Relaxed point defects in Lu2Ge2O7 (C2/m)

Each is one defect in a periodic cell, named by the atoms that it adds and removes. Nearby atoms may have rearranged, and its site needn't be the most stable one. Unless it was free, the lattice is the bulk crystal's, which may come from another functional.

One Ge vacancy (Ge11Lu12O42, charge -1, atomic moments summing to 0.8 μB), loosely relaxed in r2SCAN:
65
Lattice="2.1451 0 -9.6706 1.0725 -8.9902 -4.8353 -10.2933 -4.4951 -0.0253" pbc="T T T"
O -2.308 -10.371 -13.481
O 0.195 -8.963 -13.17
Ge -2.521 -8.89 -12.539
O 2.662 -7.922 -12.207
O -4.203 -8.544 -12.101
Ge 1.17 -8.72 -11.7
Ge -5.866 -8.858 -11.603
O -1.717 -8.961 -10.977
O 1.785 -4.424 -10.997
O -6.052 -10.342 -10.682
O -2.64 -5.947 -10.694
O -6.208 -7.438 -10.586
O 0.544 -7.435 -10.63
Lu -4.714 -11.823 -9.773
Lu 2.13 -6.23 -9.76
Lu -4.613 -6.179 -9.742
Lu -1.34 -7.293 -9.571
Lu 2.071 -2.787 -9.6
Lu -1.294 -1.724 -9.585
O -6.811 -4.026 -9.257
O -6.799 -5.352 -9.072
O -6.815 -12.102 -8.767
O -3.295 -10.522 -8.654
O -3.582 -7.708 -8.608
O 0.048 -5.932 -8.582
O 0.113 -3.083 -8.585
O -4.118 -4.441 -8.538
O -7.681 -9.067 -8.385
O -0.879 -9.016 -8.322
Ge -3.803 -9.185 -7.616
Ge -0.253 -4.511 -7.565
O -5.405 -9.651 -6.918
O -1.863 -4.282 -6.906
Ge -0.031 -9.057 -6.786
Ge -3.788 -4.436 -6.786
Ge -7.222 -9.238 -6.671
O -5.69 -4.505 -6.276
O -2.791 -9.046 -6.166
O 0.903 -4.539 -6.207
O -3.698 -6.056 -6.027
O -3.794 -2.851 -5.959
O -7.144 -7.63 -5.93
O -0.047 -1.242 -5.91
O -0.271 -7.596 -5.815
O -7.456 -10.647 -5.571
Lu -5.666 -11.739 -5.018
Lu -5.733 -6.217 -4.992
Lu -9.172 -7.286 -4.904
Lu -2.359 -7.272 -4.926
Lu -2.326 -1.706 -4.913
Lu -9.333 -11.13 -4.304
O -4.294 -7.475 -3.855
O -7.717 -5.991 -3.938
O -1.06 -5.868 -3.862
O -0.876 -2.978 -3.878
O -5.322 -4.53 -3.579
O -8.888 -9.035 -3.458
Ge -8.066 -4.569 -2.964
Ge -1.195 -4.406 -2.895
O -9.715 -4.854 -2.414
O -2.842 -4.282 -2.334
Ge -4.55 -4.487 -2.011
O -7.084 -4.5 -1.504
O -4.791 -3.019 -1.051
O -1.464 -1.482 -0.954

One Ge vacancy (Ge11Lu12O42, charge +1, atomic moments summing to 0.9 μB), loosely relaxed in r2SCAN:
65
Lattice="2.1451 0 -9.6706 1.0725 -8.9902 -4.8353 -10.2933 -4.4951 -0.0253" pbc="T T T"
O -5.727 -12.348 -13.711
O -2.252 -10.401 -13.476
O 0.374 -8.975 -13.22
Ge -2.581 -8.97 -12.509
Ge -5.891 -8.949 -11.571
O -4.104 -8.904 -11.646
Ge 0.35 -8.996 -11.488
O -1.48 -9.021 -11.053
O 1.663 -4.505 -10.901
O -6.228 -10.455 -10.738
O -2.606 -5.941 -10.745
O -6.242 -7.497 -10.615
O 0.673 -7.505 -10.648
Lu -4.715 -11.753 -9.787
Lu -4.65 -6.203 -9.781
Lu -1.282 -1.714 -9.679
Lu 2.115 -6.251 -9.584
Lu 2.043 -2.816 -9.582
Lu -1.341 -7.22 -9.506
O -6.822 -5.657 -8.888
O -6.692 -12.052 -8.75
O -3.306 -10.474 -8.653
O -3.398 -7.597 -8.653
O 0.09 -5.923 -8.597
O 0.029 -3.072 -8.566
O -4.239 -4.511 -8.502
O -7.687 -9.018 -8.341
O -0.913 -9.026 -8.342
O -7.208 -4.51 -8.202
Ge -3.609 -9.05 -7.66
Ge -0.334 -4.519 -7.592
O 1.615 -8.774 -7.318
O -5.211 -9.323 -6.976
O -1.966 -4.761 -7.036
Ge -6.941 -9.074 -6.755
Ge -0.051 -8.989 -6.799
Ge -3.815 -4.54 -6.777
O -2.667 -8.986 -6.168
O -5.756 -4.492 -6.248
O 0.673 -4.524 -6.131
O -7.203 -7.543 -5.928
O -0.361 -7.533 -5.85
O -3.842 -6.107 -5.916
O -3.714 -2.972 -5.926
O -0.335 -1.486 -5.83
O -7.285 -10.492 -5.749
Lu -5.709 -11.782 -4.923
Lu -9.178 -7.282 -4.863
Lu -2.356 -7.218 -4.881
Lu -5.799 -6.203 -4.906
Lu 1.007 -6.225 -4.811
Lu -2.372 -1.891 -4.667
O -4.379 -7.528 -3.772
O -7.812 -5.97 -3.839
O -0.936 -5.963 -3.732
O -0.783 -3.033 -3.739
O -8.712 -8.997 -3.518
O -5.471 -4.488 -3.547
Ge -8.053 -4.486 -2.928
Ge -1.21 -4.481 -2.826
O -2.945 -4.186 -2.731
Ge -4.562 -4.469 -2.05
O -7.169 -4.497 -1.412
O -4.805 -3.049 -1.023
O -1.391 -1.466 -1.012

One Ge vacancy (Ge11Lu12O42, charge +3, atomic moments summing to 0.9 μB), loosely relaxed in r2SCAN:
65
Lattice="2.1451 0 -9.6706 1.0725 -8.9902 -4.8353 -10.2933 -4.4951 -0.0253" pbc="T T T"
O -2.144 -10.404 -13.52
O 0.41 -8.862 -13.268
Ge -2.544 -8.971 -12.588
O -4.061 -8.823 -11.732
Ge -5.84 -8.914 -11.627
Ge 0.419 -8.957 -11.538
O -1.421 -9.006 -11.149
O 1.639 -4.467 -10.95
O -2.641 -5.96 -10.773
O -6.172 -10.372 -10.696
O -6.186 -7.444 -10.678
O 0.7 -7.487 -10.647
Lu -4.624 -6.155 -9.78
Lu 2.097 -2.789 -9.67
Lu -1.151 -1.639 -9.694
Lu -4.735 -11.578 -9.581
Lu -1.318 -7.227 -9.568
Lu 2.11 -6.192 -9.638
O -6.75 -12.004 -8.707
O -3.184 -10.415 -8.661
O -3.387 -7.557 -8.632
O 0.017 -5.852 -8.634
O -6.77 -5.79 -8.557
O 0.152 -2.99 -8.587
O -0.806 -9.055 -8.452
O -7.546 -4.717 -8.548
O -4.24 -4.338 -8.537
O -7.672 -8.988 -8.344
Ge -3.583 -9.02 -7.652
Ge -0.214 -4.424 -7.633
O -5.197 -9.577 -7.092
O -7.445 -3.937 -7.085
O -8.625 -13.167 -7.006
Ge -0.078 -8.928 -6.854
Ge -3.574 -4.373 -6.907
O -1.803 -4.237 -6.865
Ge -6.906 -9.121 -6.767
O -6.475 -4.419 -6.376
O 0.79 -4.546 -6.178
O -2.693 -8.897 -6.149
O -0.468 -7.42 -6.008
O -3.942 -5.859 -6.005
O -7.109 -7.623 -5.864
O -3.996 -2.951 -5.947
O -0.28 -1.469 -5.9
O -7.193 -10.549 -5.722
Lu -5.414 -11.683 -5.194
Lu 1.05 -6.274 -4.963
Lu -9.177 -7.293 -4.87
Lu -2.373 -7.08 -4.873
Lu -5.804 -6.232 -4.865
Lu -2.34 -1.888 -4.846
O -4.394 -7.525 -3.874
O -7.856 -5.9 -3.875
O -0.737 -6.044 -3.781
O -0.869 -3.087 -3.818
O -5.462 -4.455 -3.606
O -8.713 -9.025 -3.55
O -2.899 -4.863 -2.969
Ge -1.145 -4.573 -2.909
Ge -8.111 -4.451 -2.899
Ge -4.441 -4.575 -2.16
O -7.142 -4.468 -1.423
O -4.505 -3.084 -1.193
O -1.357 -1.404 -1.052

One Ge vacancy (Ge11Lu12O42, charge -4), loosely relaxed in r2SCAN:
65
Lattice="2.1451 0 -9.6706 1.0725 -8.9902 -4.8353 -10.2933 -4.4951 -0.0253" pbc="T T T"
O -2.141 -10.317 -13.47
O 0.407 -8.962 -13.234
O -5.18 -10.763 -13.077
Ge -2.458 -8.831 -12.56
O -4.159 -8.336 -12.497
Ge -5.678 -9.166 -11.931
Ge 1.086 -8.739 -11.603
O -7.624 -12.52 -11.485
O 1.572 -4.613 -11.008
O -1.911 -8.983 -10.904
O -6.133 -7.654 -10.911
O 0.273 -7.391 -10.767
O -5.98 -10.294 -10.58
O -2.672 -5.873 -10.634
Lu 2.146 -6.411 -9.905
Lu -4.735 -11.874 -9.801
Lu -8.018 -7.4 -9.732
Lu -4.951 -6.251 -9.677
Lu -1.199 -1.723 -9.621
Lu -1.446 -7.226 -9.519
O -6.689 -12.005 -8.682
O -3.329 -10.55 -8.651
O -3.546 -7.681 -8.67
O -6.727 -6.248 -8.677
O 0.164 -6.073 -8.575
O 0.009 -3.189 -8.599
O -7.708 -9.149 -8.464
O -4.266 -4.438 -8.482
O -0.978 -9.005 -8.291
Ge -3.663 -9.121 -7.66
Ge -0.283 -4.649 -7.626
O -1.947 -4.985 -7.127
O -5.233 -9.341 -6.871
Ge -7.013 -9.168 -6.867
Ge 0.035 -9.079 -6.838
Ge -3.855 -4.645 -6.776
O -2.659 -9.049 -6.197
O -7.391 -10.703 -6.064
O -5.671 -4.635 -6.114
O 0.667 -4.519 -6.128
O -3.822 -6.274 -6.022
O -3.624 -3.09 -5.902
O -0.321 -1.298 -5.912
O -7.226 -7.736 -5.838
O -0.105 -7.656 -5.798
Lu -2.23 -7.252 -4.989
Lu -5.761 -6.354 -4.853
Lu 1.056 -2.69 -4.883
Lu -2.39 -1.708 -4.865
Lu -5.804 -11.634 -4.743
Lu -9.12 -10.687 -4.707
O -7.762 -5.911 -3.986
O -0.962 -5.895 -3.919
O -0.94 -2.963 -3.874
O -4.065 -7.407 -3.774
O -9.08 -8.856 -3.513
O -5.598 -4.55 -3.39
Ge -7.985 -4.499 -2.935
Ge -1.216 -4.447 -2.948
O 0.525 -0.231 -2.795
O -2.986 -4.292 -2.747
Ge -4.565 -4.452 -1.962
O -7.437 -4.437 -1.265
O -4.81 -2.996 -0.985
O -1.353 -1.538 -1.031
